Relaxed structures from a DFT study of one added water molecule (whole or as two hydroxyls) in amorphous In-Ga oxide (In:Ga = 1:2)

They can include metastable forms and reference structures, such as a clean host or a free molecule. Learned potentials proposed many of the starting structures, and made any amorphous part.

A periodic cell (Ga48H2In24O109), relaxed in r2SCAN:
183
Lattice="13.0232 0 0 0 13.0232 0 0 0 13.0232" pbc="T T T"
O 2.312 10.418 0.06
O 0.483 7.17 0.159
Ga 11.328 10.643 0.445
In 10.138 5.247 0.461
Ga 9.268 8.184 0.498
O 9.608 10.028 0.536
O 3.023 1.08 0.697
O 0.587 2.255 0.677
O 8.361 6.459 0.742
Ga 2.689 12.238 0.659
O 12.056 4.39 0.829
Ga 7.458 3.417 1.034
In 2.236 8.399 1.046
O 8.986 12.53 1.01
O 9.317 3.319 1.074
In 3.549 4.798 1.118
O 11.12 1.389 1.2
Ga 0.488 5.643 1.231
O 6.655 1.776 1.331
O 6.897 9.544 1.438
In 5.108 10.662 1.472
O 0.955 12.678 1.536
In 5.947 7.581 1.575
Ga 8.187 10.923 1.675
Ga 12.023 2.876 2.003
O 5.174 5.658 2.014
O 4.228 8.757 2.044
O 6.581 12.17 1.981
Ga 1.715 1.597 2.075
O 2.186 6.219 2.054
O 11.658 11.038 2.185
O 3.491 11.679 2.244
O 9.431 8.338 2.434
In 10.136 0.086 2.64
O 2.757 3.433 2.603
O 7.588 4.145 2.759
O 1.728 9.3 2.833
Ga 6.771 0.777 2.941
O 12.896 5.365 3.038
O 9.983 5.67 2.989
In 0.636 11.15 2.986
O 0.286 2.276 3.179
O 6.887 6.996 3.358
Ga 8.722 7.014 3.426
O 8.959 11.097 3.442
O 2.71 0.973 3.528
O 10.795 2.969 3.524
Ga 6.156 5.088 3.471
In 10.636 9.645 3.526
Ga 9.265 3.966 3.572
O 8.46 0.984 3.687
Ga 3.9 2.347 3.76
In 1.748 4.989 3.833
Ga 3.406 9.144 3.841
Ga 11.53 6.184 3.921
O 5.269 0.899 4.015
O 11.872 7.962 3.992
Ga 3.509 12.361 4.004
O 5.155 3.644 4.08
O 11.288 0.099 4.408
O 4.438 10.659 4.365
O 12.412 10.384 4.604
O 1.807 11.707 4.606
In 12.225 2.064 4.938
O 4.314 7.912 4.942
Ga 0.137 8.643 5.223
H 1.89 10.259 5.239
O 8.801 4.387 5.3
O 3.068 5.293 5.324
O 8.672 7.267 5.255
O 6.229 5.432 5.405
O 1.95 9.261 5.382
O 0.548 4.007 5.546
O 0.923 6.851 5.522
In 6.412 7.578 5.46
O 10.087 9.985 5.632
In 8.205 11.068 5.564
In 9.097 1.29 5.686
O 3.496 2.559 5.668
O 11.202 5.741 5.735
Ga 11.368 11.678 5.655
Ga 4.583 4.415 5.766
O 6.698 9.643 5.888
Ga 5.09 11.01 6.058
O 3.805 12.59 6.074
In 5.355 1.314 6.211
O 0.758 1.424 6.184
O 7.335 2.169 6.167
O 6.473 12.319 6.191
In 2.922 7.187 6.329
Ga 1.821 2.88 6.386
Ga 12.925 5.545 6.388
Ga 9.38 5.991 6.419
O 10.782 2.188 6.492
Ga 7.268 4.008 6.454
O 9.654 12.424 6.475
In 1.705 12.666 6.467
O 12.786 11.791 6.827
O 12.366 8.562 6.975
Ga 10.561 8.973 7.111
O 5.44 3.589 7.181
O 4.186 5.997 7.562
O 6.551 7.585 7.611
O 8.301 5.009 7.673
O 4.902 10.105 7.741
O 9.72 7.481 7.759
O 7.861 10.974 7.903
O 2.292 8.386 8.004
Ga 6.742 9.422 7.966
O 2.12 3.386 8.086
O 5.493 0.812 8.194
O 0.115 5.782 8.178
Ga 11.082 1.947 8.288
O 10.57 10.398 8.292
Ga 6.689 12.409 8.297
In 0.368 7.858 8.628
Ga 9.5 11.992 8.556
Ga 12.657 12.143 8.604
H 10.982 5.555 8.71
Ga 5.452 6.659 8.749
O 1.305 12.97 8.659
O 11.139 0.15 8.796
In 3.936 4.215 8.809
O 8.224 0.343 8.913
O 12.357 3.115 8.934
Ga 3.6 9.337 8.852
Ga 0.85 4.269 9.21
O 9.771 2.721 9.389
Ga 8.688 4.507 9.444
O 10.48 5.353 9.511
O 4.58 8.003 9.722
O 7.433 9.092 9.671
O 12.818 10.682 9.747
In 9.068 7.712 9.819
O 2.347 5.198 9.886
O 5.753 11.964 9.922
Ga 5.159 0.916 9.97
O 7.36 3.317 9.962
O 5.394 5.316 10.001
Ga 11.057 10.201 10.11
Ga 8.221 1.692 10.215
O 4.552 2.736 10.199
O 3.039 10.441 10.22
Ga 1.776 0.594 10.287
Ga 11.285 3.783 10.413
O 8.08 6.026 10.437
O 10.979 8.396 10.402
O 9.668 11.345 10.452
O 0.608 7.911 10.659
O 3.564 0.306 10.752
O 12.934 4.687 10.933
O 1.591 2.34 10.962
Ga 5.89 3.824 11.115
Ga 4.485 11.307 11.087
O 6.46 1.296 11.28
In 1.171 10.454 11.348
Ga 7.269 9.826 11.386
In 1.71 6.244 11.487
Ga 4.689 8.025 11.555
O 1.069 12.58 11.648
O 11.859 2.241 11.721
O 9.985 4.054 11.732
O 9.114 1.109 11.774
O 5.407 9.72 11.775
Ga 12.155 7.911 11.943
O 8.278 8.337 11.917
In 3.404 2.188 12.031
Ga 9.377 12.272 12.102
Ga 0.425 3.337 12.179
Ga 7.433 6.209 12.152
O 7.62 11.465 12.177
O 3.132 7.527 12.369
O 12.475 9.675 12.44
O 11.241 12.137 12.426
O 7.055 4.36 12.527
O 4.498 3.793 12.603
O 5.843 7.033 12.562
Ga 10.18 2.353 12.681
O 4.641 12.015 12.83
In 12.692 0.495 12.93
In 6.55 0.116 12.979
O 1.657 4.659 12.981
O 10.791 7.193 12.965

A periodic cell (Ga48H2In24O109), relaxed in HSE06:
183
Lattice="13.0232 0 0 0 13.0232 0 0 0 13.0232" pbc="T T T"
O 2.277 10.446 0.056
O 0.499 7.202 0.168
In 10.155 5.243 0.426
Ga 11.339 10.612 0.431
Ga 9.289 8.173 0.494
O 9.612 10.019 0.535
O 3.003 1.073 0.682
O 0.583 2.262 0.684
O 8.399 6.443 0.724
Ga 2.693 12.237 0.688
O 12.057 4.411 0.854
Ga 7.469 3.423 1.029
In 2.244 8.416 1.03
O 9.003 12.514 1.035
O 9.321 3.331 1.051
In 3.549 4.787 1.127
O 11.117 1.405 1.211
Ga 0.495 5.669 1.233
O 6.679 1.773 1.32
O 6.896 9.556 1.454
In 5.13 10.681 1.49
In 5.933 7.591 1.583
O 0.954 12.676 1.554
Ga 8.21 10.91 1.696
Ga 12.018 2.89 2.007
O 5.171 5.666 2.008
O 4.237 8.776 2.031
O 6.595 12.182 1.977
Ga 1.707 1.592 2.079
O 2.197 6.202 2.051
O 11.732 10.882 2.164
O 3.517 11.685 2.253
O 9.438 8.335 2.436
In 10.099 0.152 2.65
O 2.759 3.425 2.601
O 7.593 4.145 2.757
O 1.762 9.309 2.815
Ga 6.766 0.787 2.935
O 12.911 5.402 3.048
O 9.98 5.679 3.021
In 0.636 11.125 2.995
O 0.279 2.287 3.179
O 6.885 7.001 3.347
Ga 8.719 7.022 3.429
O 2.725 0.972 3.516
O 10.783 2.968 3.524
Ga 6.157 5.093 3.459
In 10.645 9.633 3.535
O 8.97 11.083 3.457
Ga 9.265 3.985 3.59
O 8.444 0.995 3.709
Ga 3.905 2.346 3.764
In 1.752 4.964 3.817
Ga 3.411 9.149 3.835
Ga 11.532 6.187 3.935
O 5.282 0.922 4.024
O 11.863 7.96 4.034
Ga 3.491 12.356 4.016
O 5.142 3.661 4.066
O 11.302 0.08 4.364
O 4.427 10.662 4.381
O 12.405 10.383 4.623
O 1.796 11.709 4.605
In 12.214 2.033 4.923
O 4.314 7.925 4.945
H 1.88 10.247 5.238
O 8.79 4.387 5.313
O 3.068 5.307 5.295
O 8.649 7.257 5.257
Ga 0.121 8.645 5.261
O 6.22 5.441 5.393
O 1.933 9.257 5.368
O 0.563 4.009 5.535
In 6.409 7.581 5.462
O 0.916 6.865 5.577
O 10.087 9.976 5.644
In 8.21 11.051 5.575
Ga 11.355 11.68 5.642
In 9.061 1.288 5.713
O 3.497 2.565 5.664
Ga 4.575 4.422 5.748
O 11.2 5.732 5.745
O 6.699 9.643 5.893
Ga 5.089 11.013 6.066
O 3.79 12.595 6.07
In 5.35 1.31 6.212
O 0.765 1.428 6.154
O 7.318 2.179 6.178
O 6.469 12.312 6.203
In 2.923 7.186 6.313
Ga 1.821 2.882 6.382
Ga 12.925 5.528 6.384
Ga 9.371 5.993 6.423
O 9.64 12.423 6.442
O 10.776 2.151 6.477
Ga 7.251 4.02 6.459
In 1.69 12.672 6.457
O 12.773 11.82 6.813
O 12.365 8.569 7.012
Ga 10.562 8.977 7.13
O 5.427 3.613 7.171
O 4.154 5.997 7.564
O 6.521 7.596 7.61
O 8.296 5.006 7.678
O 4.898 10.109 7.745
O 9.705 7.487 7.757
O 7.858 10.977 7.911
O 2.302 8.386 7.996
Ga 6.734 9.426 7.974
O 2.121 3.382 8.082
O 5.505 0.826 8.191
O 0.113 5.748 8.172
Ga 11.073 1.938 8.279
O 10.566 10.402 8.306
Ga 6.692 12.416 8.296
In 0.4 7.805 8.605
Ga 9.501 11.981 8.588
Ga 12.653 12.145 8.592
O 1.298 12.98 8.647
H 10.987 5.527 8.705
Ga 5.42 6.665 8.738
O 11.132 0.143 8.777
In 3.93 4.213 8.809
O 8.228 0.334 8.924
O 12.358 3.085 8.933
Ga 3.595 9.342 8.857
Ga 0.85 4.254 9.214
O 9.767 2.708 9.382
Ga 8.69 4.505 9.447
O 10.486 5.321 9.499
O 4.574 8.007 9.727
O 7.447 9.101 9.673
O 12.831 10.69 9.731
In 9.058 7.715 9.813
O 2.345 5.183 9.892
O 5.73 11.976 9.905
Ga 5.156 0.917 9.967
O 7.375 3.317 9.992
O 5.394 5.316 9.982
Ga 11.084 10.187 10.119
Ga 8.222 1.685 10.226
O 4.563 2.742 10.201
O 3.04 10.443 10.231
Ga 1.77 0.617 10.271
Ga 11.292 3.761 10.404
O 8.102 6.027 10.449
O 10.953 8.389 10.393
O 9.714 11.351 10.475
O 0.575 7.821 10.628
O 3.554 0.325 10.748
O 12.932 4.66 10.926
O 1.603 2.35 10.967
Ga 5.885 3.838 11.111
Ga 4.496 11.303 11.09
O 6.463 1.272 11.274
In 1.164 10.521 11.338
Ga 7.283 9.823 11.397
In 1.725 6.238 11.489
Ga 4.697 8.032 11.557
O 1.026 12.618 11.615
O 11.866 2.236 11.737
O 10 4.043 11.723
O 9.12 1.103 11.783
O 5.421 9.723 11.756
Ga 12.16 7.899 11.911
O 8.278 8.333 11.927
In 3.407 2.179 12.027
Ga 9.394 12.269 12.12
Ga 0.432 3.336 12.181
Ga 7.438 6.217 12.157
O 7.636 11.473 12.167
O 12.44 9.689 12.332
O 3.13 7.547 12.355
O 7.029 4.374 12.536
O 11.247 12.149 12.488
O 4.473 3.789 12.604
O 5.856 7.055 12.572
Ga 10.186 2.351 12.677
O 4.655 12.006 12.832
In 6.558 0.108 12.974
In 12.696 0.505 12.95
O 1.646 4.676 12.978
O 10.814 7.191 12.958

A periodic cell (Ga48H2In24O109), relaxed in r2SCAN:
183
Lattice="13.0232 0 0 0 13.0232 0 0 0 13.0232" pbc="T T T"
In 6.482 0.125 0.003
O 2.169 10.458 0.076
O 0.464 7.252 0.186
Ga 11.289 10.645 0.416
In 10.134 5.265 0.454
Ga 9.256 8.208 0.494
O 9.557 10.06 0.527
O 3 1.122 0.669
O 0.582 2.291 0.688
O 8.372 6.48 0.722
Ga 2.679 12.272 0.661
O 12.059 4.41 0.801
O 9.29 3.356 1.047
Ga 7.431 3.46 1.048
O 8.95 12.554 1.041
In 2.262 8.429 1.089
O 11.098 1.444 1.222
In 3.52 4.842 1.163
O 6.631 1.814 1.348
Ga 0.474 5.713 1.256
O 6.891 9.58 1.449
O 0.945 12.729 1.539
In 5.92 7.608 1.577
In 5.087 10.68 1.589
Ga 8.182 10.941 1.725
Ga 12.01 2.928 2.039
O 5.19 5.668 2
O 4.219 8.781 2.039
O 6.556 12.206 2.019
Ga 1.704 1.621 2.082
O 2.154 6.276 2.082
O 11.739 10.881 2.132
O 3.459 11.729 2.244
O 9.437 8.358 2.429
O 2.726 3.504 2.634
In 10.082 0.174 2.656
O 7.597 4.176 2.772
O 1.717 9.333 2.85
Ga 6.739 0.825 2.968
O 12.852 5.33 3.03
O 9.993 5.688 3.013
In 0.645 11.158 2.993
O 0.266 2.274 3.184
O 6.899 7.013 3.341
Ga 8.731 7.034 3.427
O 2.746 1.046 3.498
O 10.773 2.976 3.543
Ga 6.164 5.131 3.482
In 10.665 9.638 3.537
O 8.979 11.119 3.463
Ga 9.262 4.001 3.614
O 8.427 1.037 3.712
Ga 3.894 2.425 3.774
In 1.698 5.057 3.893
Ga 11.544 6.201 3.969
O 11.902 7.97 4.008
Ga 3.298 9.222 4.003
Ga 3.478 12.417 4.007
O 5.261 0.942 4.055
O 5.174 3.684 4.096
O 4.444 10.723 4.348
O 11.269 0.099 4.388
O 1.779 11.834 4.535
O 12.413 10.402 4.614
O 4.398 7.962 4.94
In 12.234 2.034 4.951
Ga 0.217 8.664 5.21
O 8.794 4.398 5.34
O 3.11 5.366 5.282
O 8.672 7.274 5.256
O 6.252 5.463 5.426
O 2.023 9.052 5.419
O 0.85 6.718 5.501
In 6.425 7.615 5.46
O 0.54 3.945 5.586
O 10.085 9.995 5.648
In 8.207 11.084 5.596
Ga 11.339 11.676 5.639
In 9.067 1.295 5.718
O 3.501 2.605 5.684
Ga 4.588 4.477 5.777
O 11.176 5.714 5.764
O 6.693 9.684 5.916
Ga 5.046 11.063 6.065
O 3.779 12.611 6.106
In 5.327 1.341 6.233
O 0.759 1.361 6.191
O 7.321 2.188 6.213
O 6.457 12.346 6.243
In 2.894 7.258 6.274
Ga 1.816 2.811 6.414
Ga 12.891 5.471 6.431
Ga 9.379 6.01 6.449
In 1.654 12.549 6.448
O 10.775 2.175 6.499
Ga 7.262 4.032 6.474
O 9.64 12.432 6.485
O 12.718 11.775 6.846
O 12.372 8.535 6.954
Ga 10.583 8.982 7.115
O 5.436 3.639 7.197
O 4.146 6.03 7.555
O 6.564 7.614 7.636
O 8.32 5.003 7.721
O 9.672 7.514 7.743
O 4.847 10.12 7.733
O 7.85 10.992 7.949
Ga 6.676 9.47 7.953
O 2.14 3.34 8.109
O 2.267 8.353 8.07
O 5.533 0.895 8.227
O 0.024 5.712 8.244
Ga 11.056 1.91 8.284
Ga 6.681 12.447 8.31
O 10.533 10.333 8.379
In 0.343 7.862 8.623
Ga 12.621 12.123 8.621
Ga 5.403 6.708 8.727
Ga 9.487 11.927 8.66
O 1.264 12.956 8.655
O 11.098 0.128 8.847
In 3.953 4.24 8.79
H 11.656 5.501 8.772
Ga 3.554 9.356 8.862
O 8.231 0.322 8.989
O 12.375 3.017 8.962
Ga 0.901 4.128 9.314
O 10.794 5.381 9.341
O 9.768 2.794 9.383
Ga 8.63 4.44 9.467
In 8.926 7.86 9.729
O 4.544 8.025 9.735
O 7.294 9.154 9.699
O 12.843 10.603 9.673
O 2.357 5.161 9.915
O 5.676 11.999 9.905
Ga 5.098 0.932 9.984
O 7.307 3.292 10.003
O 5.448 5.363 9.987
H 10.848 6.131 9.955
O 4.53 2.778 10.215
Ga 11.115 10.094 10.217
O 3.022 10.463 10.242
Ga 1.715 0.658 10.256
Ga 8.115 1.653 10.287
O 10.959 8.224 10.298
Ga 11.303 3.631 10.444
O 8.307 6.017 10.459
O 9.705 11.26 10.54
O 0.58 7.842 10.657
O 3.491 0.375 10.76
O 1.522 2.426 10.921
O 12.895 4.673 10.939
Ga 5.831 3.875 11.147
Ga 4.473 11.302 11.108
O 6.407 1.278 11.308
In 1.141 10.529 11.315
Ga 7.234 9.862 11.441
In 1.744 6.266 11.489
Ga 4.691 8.034 11.561
O 0.966 12.639 11.586
O 9.991 4.09 11.691
O 9.099 1.119 11.788
O 11.828 2.241 11.756
O 5.382 9.734 11.802
Ga 12.15 7.877 11.926
O 8.278 8.369 11.887
In 3.337 2.255 12.014
Ga 7.468 6.228 12.122
O 12.224 9.737 12.139
Ga 9.351 12.274 12.137
O 7.578 11.526 12.157
Ga 0.375 3.409 12.254
O 3.144 7.538 12.396
O 7.041 4.391 12.521
O 5.881 7.057 12.54
O 11.204 12.204 12.508
O 4.444 3.856 12.604
Ga 10.148 2.362 12.705
O 4.59 12.009 12.849
In 12.684 0.52 12.976
O 1.633 4.725 12.999
O 10.785 7.213 12.968

A periodic cell (Ga48H2In24O109), relaxed in HSE06:
183
Lattice="13.0232 0 0 0 13.0232 0 0 0 13.0232" pbc="T T T"
In 6.49 0.111 0
O 2.167 10.484 0.062
O 0.48 7.268 0.188
In 10.149 5.26 0.415
Ga 11.309 10.605 0.412
Ga 9.273 8.195 0.496
O 9.569 10.047 0.528
O 2.974 1.112 0.656
O 0.573 2.293 0.689
O 8.405 6.461 0.706
Ga 2.681 12.267 0.685
O 12.056 4.425 0.822
O 9.291 3.367 1.019
Ga 7.439 3.461 1.045
In 2.275 8.441 1.076
O 8.969 12.536 1.069
O 11.091 1.458 1.219
In 3.518 4.828 1.173
O 6.65 1.807 1.336
Ga 0.479 5.729 1.254
O 6.896 9.586 1.46
In 5.911 7.611 1.583
In 5.106 10.685 1.579
O 0.94 12.721 1.554
Ga 8.203 10.924 1.744
Ga 12 2.936 2.034
O 5.183 5.671 1.998
O 4.235 8.793 1.994
O 6.564 12.211 2.012
Ga 1.689 1.609 2.084
O 2.164 6.264 2.073
O 11.824 10.7 2.108
O 3.497 11.739 2.248
O 9.442 8.349 2.434
O 2.723 3.504 2.64
In 10.052 0.247 2.662
O 7.599 4.173 2.771
O 1.765 9.35 2.834
Ga 6.728 0.826 2.959
O 12.866 5.37 3.038
O 9.986 5.695 3.05
In 0.643 11.135 3.007
O 0.254 2.284 3.177
O 6.895 7.013 3.333
Ga 8.724 7.04 3.437
O 2.755 1.045 3.484
O 10.754 2.967 3.534
Ga 6.163 5.131 3.472
In 10.674 9.623 3.545
O 8.985 11.091 3.476
Ga 9.26 4.017 3.631
O 8.406 1.045 3.725
Ga 3.889 2.425 3.779
In 1.702 5.054 3.882
Ga 11.54 6.203 3.983
Ga 3.289 9.235 4.02
Ga 3.471 12.416 4.011
O 5.264 0.955 4.06
O 5.162 3.694 4.086
O 11.889 7.966 4.059
O 11.304 0.08 4.324
O 4.429 10.726 4.374
O 1.774 11.839 4.53
O 12.409 10.399 4.628
In 12.225 2.005 4.931
O 4.394 7.974 4.942
Ga 0.2 8.662 5.249
O 3.108 5.376 5.265
O 8.644 7.262 5.264
O 8.783 4.394 5.354
O 6.24 5.469 5.415
O 2.007 9.04 5.414
O 0.848 6.725 5.545
In 6.416 7.618 5.464
O 0.549 3.948 5.57
In 8.214 11.067 5.598
Ga 11.325 11.685 5.617
In 9.026 1.305 5.732
O 3.5 2.607 5.683
O 10.091 9.988 5.662
Ga 4.581 4.481 5.763
O 11.17 5.706 5.775
O 6.705 9.683 5.928
Ga 5.039 11.073 6.081
O 3.763 12.619 6.107
In 5.317 1.334 6.233
O 0.763 1.373 6.164
O 7.295 2.201 6.218
In 2.893 7.257 6.263
O 6.449 12.341 6.258
Ga 1.814 2.82 6.408
Ga 12.888 5.453 6.423
O 9.623 12.442 6.407
In 1.638 12.564 6.434
O 10.766 2.142 6.476
Ga 7.244 4.046 6.479
Ga 9.371 6.014 6.458
O 12.704 11.811 6.827
O 12.376 8.545 6.996
Ga 10.588 8.993 7.139
O 5.42 3.666 7.194
O 4.117 6.035 7.56
O 6.534 7.623 7.636
O 8.315 5.001 7.728
O 9.663 7.526 7.747
O 4.855 10.127 7.741
Ga 6.685 9.474 7.958
O 7.858 11.006 7.957
O 2.136 3.346 8.103
O 2.285 8.36 8.064
O 5.535 0.904 8.223
O 0.034 5.686 8.232
Ga 11.042 1.913 8.268
Ga 6.683 12.456 8.305
O 10.538 10.352 8.392
In 0.387 7.806 8.601
Ga 12.607 12.13 8.604
O 1.248 12.972 8.644
Ga 5.377 6.711 8.721
Ga 9.479 11.919 8.717
O 11.08 0.129 8.82
In 3.943 4.241 8.791
H 11.652 5.492 8.775
Ga 3.562 9.361 8.869
O 8.23 0.323 9
O 12.372 3.001 8.951
Ga 0.895 4.133 9.305
O 10.804 5.388 9.341
O 9.77 2.803 9.372
Ga 8.622 4.431 9.473
In 8.931 7.845 9.738
O 4.551 8.033 9.742
O 7.333 9.164 9.697
O 12.849 10.633 9.678
O 2.352 5.157 9.918
O 5.661 12.008 9.89
Ga 5.092 0.934 9.977
O 7.314 3.287 10.035
O 5.438 5.361 9.974
H 10.868 6.134 9.951
Ga 1.707 0.672 10.242
O 4.535 2.782 10.219
Ga 11.136 10.091 10.221
O 3.027 10.467 10.248
Ga 8.098 1.639 10.31
O 10.933 8.236 10.314
Ga 11.31 3.614 10.434
O 8.304 6.011 10.464
O 0.543 7.757 10.628
O 9.741 11.272 10.566
O 3.482 0.389 10.749
O 1.534 2.427 10.928
O 12.892 4.645 10.93
Ga 5.818 3.889 11.148
Ga 4.487 11.299 11.107
O 6.404 1.251 11.307
In 1.144 10.589 11.309
Ga 7.254 9.855 11.447
In 1.756 6.26 11.493
Ga 4.698 8.042 11.567
O 0.938 12.671 11.568
O 10.003 4.083 11.677
O 9.105 1.109 11.796
O 11.831 2.237 11.76
O 5.401 9.737 11.785
Ga 12.16 7.875 11.915
O 8.274 8.357 11.9
In 3.341 2.239 12.011
Ga 7.468 6.232 12.129
O 12.243 9.737 12.104
Ga 0.387 3.401 12.246
O 7.597 11.525 12.157
Ga 9.371 12.268 12.168
O 3.135 7.561 12.374
O 7.014 4.402 12.531
O 4.418 3.847 12.608
O 5.887 7.07 12.55
O 11.215 12.196 12.57
Ga 10.153 2.364 12.694
O 4.607 12.006 12.844
In 12.686 0.524 12.989
O 1.622 4.733 12.995
O 10.805 7.209 12.964
